Relaxed structures: Im-3m Nb(100) on Cmcm Gd3NbO7(010)

5 cells of Nb(100) on 1 of Gd3NbO7(010), with [012] along [100]; the film is strained by +2.0% and +0.9% in the plane and −1.6% along its normal. The learned potential PET-MAD placed the film on the substrate, for up to three pairs of terminations. DFT then relaxed up to 6 Å on each side of the interface, with the rest of the substrate held and the rest of the film rigid, and the same atoms of each slab alone.

The interface (Gd24Nb43O56), relaxed in r2SCAN+rVV10:
123
Lattice="7.4295 0 0 0 7.5122 0 0 0 48" pbc="T T F"
O 7.335 5.635 7.143
Gd 1.547 5.61 8.403
Gd 5.756 5.65 8.471
O 3.644 5.625 9.172
O 1.539 0.115 9.402
O 1.534 3.604 9.422
O 5.791 0.143 9.502
O 5.805 3.636 9.459
O 7.403 5.635 10.05
Nb 7.361 0.064 10.597
Nb 7.415 3.691 10.585
Gd 3.731 3.886 10.719
Gd 3.456 7.41 10.675
O 7.427 1.883 11.361
O 3.72 1.876 11.771
O 1.428 4.003 11.991
O 5.974 3.968 12.013
O 3.734 5.658 12.028
O 1.549 7.329 11.96
O 6.204 7.237 12.107
Gd 1.722 1.889 13.066
Gd 5.713 1.872 13.065
Gd 5.481 5.612 13.448
Gd 1.943 5.657 13.42
O 0 1.878 14.44
O 0 5.634 14.507
O 2.255 0.239 14.569
O 5.174 0.239 14.569
O 2.255 3.517 14.569
O 5.174 3.517 14.569
O 3.715 5.634 15.175
Gd 0 0 15.873
Nb 3.715 0 15.873
Gd 0 3.756 15.873
Nb 3.715 3.756 15.873
O 3.715 1.878 16.571
O 0 1.878 17.239
O 2.255 3.995 17.177
O 5.174 3.995 17.177
O 2.255 7.274 17.177
O 5.174 7.274 17.177
O 0 5.634 17.306
Gd 1.99 1.878 18.317
Gd 5.439 1.878 18.317
Gd 1.725 5.634 18.7
Gd 5.705 5.634 18.7
O 3.715 1.878 19.711
O 1.46 0.239 19.84
O 5.97 0.239 19.84
O 1.46 3.517 19.84
O 5.97 3.517 19.84
O 3.715 5.634 19.779
O 0 5.634 20.447
Nb 0 0 21.144
Gd 3.715 0 21.144
Nb 0 3.756 21.144
Gd 3.715 3.756 21.144
O 0 1.878 21.842
O 1.46 3.995 22.449
O 5.97 3.995 22.449
O 1.46 7.274 22.449
O 5.97 7.274 22.449
O 3.715 1.878 22.51
O 3.715 5.634 22.578
Gd 1.766 1.899 23.584
Gd 5.666 1.859 23.572
Gd 5.422 5.608 23.997
Gd 2.006 5.661 23.999
O 7.423 1.898 24.981
O 4.99 3.471 25.02
O 5.221 0.2 25.092
O 2.374 0.278 25.071
O 2.205 3.564 25.099
O 7.427 5.633 25.219
O 3.718 5.638 25.776
Gd 7.241 0.117 26.302
Gd 0.211 3.658 26.338
Nb 3.742 3.79 26.507
Nb 3.698 7.473 26.527
O 3.72 1.88 27.138
O 5.305 3.929 27.627
O 0.019 1.87 27.733
O 2.135 3.837 27.676
O 2.187 7.324 27.693
O 5.312 7.436 27.67
Gd 1.965 1.799 28.731
Gd 5.49 1.961 28.709
O 3.734 1.957 30.148
Nb 4.379 0.647 31.682
Nb 3.077 3.267 31.661
Nb 0.004 1.963 31.848
Nb 5.991 4.931 31.807
Nb 1.511 6.488 31.815
Nb 0.782 4.221 33.219
Nb 3.74 5.717 33.175
Nb 6.69 7.215 33.216
Nb 2.249 1.204 33.252
Nb 5.214 2.727 33.256
Nb 4.49 0.446 34.843
Nb 2.981 3.487 34.834
Nb 5.966 4.993 34.837
Nb 1.508 6.455 34.839
Nb 0.023 1.964 34.861
Nb 2.252 1.219 36.46
Nb 5.224 2.721 36.46
Nb 0.766 4.224 36.46
Nb 3.738 5.726 36.46
Nb 6.71 7.229 36.46
Nb 4.483 0.469 38.099
Nb 0.025 1.971 38.099
Nb 2.997 3.474 38.099
Nb 5.969 4.976 38.099
Nb 1.511 6.479 38.099
Nb 2.251 1.217 39.746
Nb 5.223 2.72 39.746
Nb 0.765 4.222 39.746
Nb 3.737 5.725 39.746
Nb 6.709 7.227 39.746
Nb 4.479 0.462 41.175
Nb 0.021 1.964 41.175
Nb 2.993 3.467 41.175
Nb 5.964 4.969 41.175
Nb 1.507 6.472 41.175

The strained slab of Im-3m Nb(100) alone (Nb35), relaxed in r2SCAN+rVV10:
35
Lattice="7.4295 0 0 0 7.5122 0 0 0 23.04" pbc="T T F"
Nb 4.53 0.462 6.87
Nb 0.072 1.964 6.87
Nb 3.044 3.466 6.87
Nb 6.016 4.969 6.87
Nb 1.558 6.471 6.87
Nb 2.301 1.213 8.269
Nb 5.273 2.716 8.269
Nb 0.815 4.218 8.269
Nb 3.787 5.721 8.269
Nb 6.759 7.223 8.269
Nb 4.53 0.463 9.897
Nb 0.072 1.965 9.897
Nb 3.044 3.467 9.897
Nb 6.016 4.97 9.897
Nb 1.558 6.472 9.897
Nb 2.303 1.216 11.516
Nb 5.275 2.718 11.516
Nb 0.818 4.22 11.516
Nb 3.789 5.723 11.516
Nb 6.761 7.225 11.516
Nb 4.534 0.466 13.155
Nb 0.077 1.968 13.155
Nb 3.048 3.471 13.155
Nb 6.02 4.973 13.155
Nb 1.562 6.476 13.155
Nb 2.303 1.214 14.803
Nb 5.275 2.717 14.803
Nb 0.817 4.219 14.803
Nb 3.789 5.722 14.803
Nb 6.76 7.224 14.803
Nb 4.53 0.459 16.232
Nb 0.072 1.961 16.232
Nb 3.044 3.464 16.232
Nb 6.016 4.966 16.232
Nb 1.558 6.468 16.232
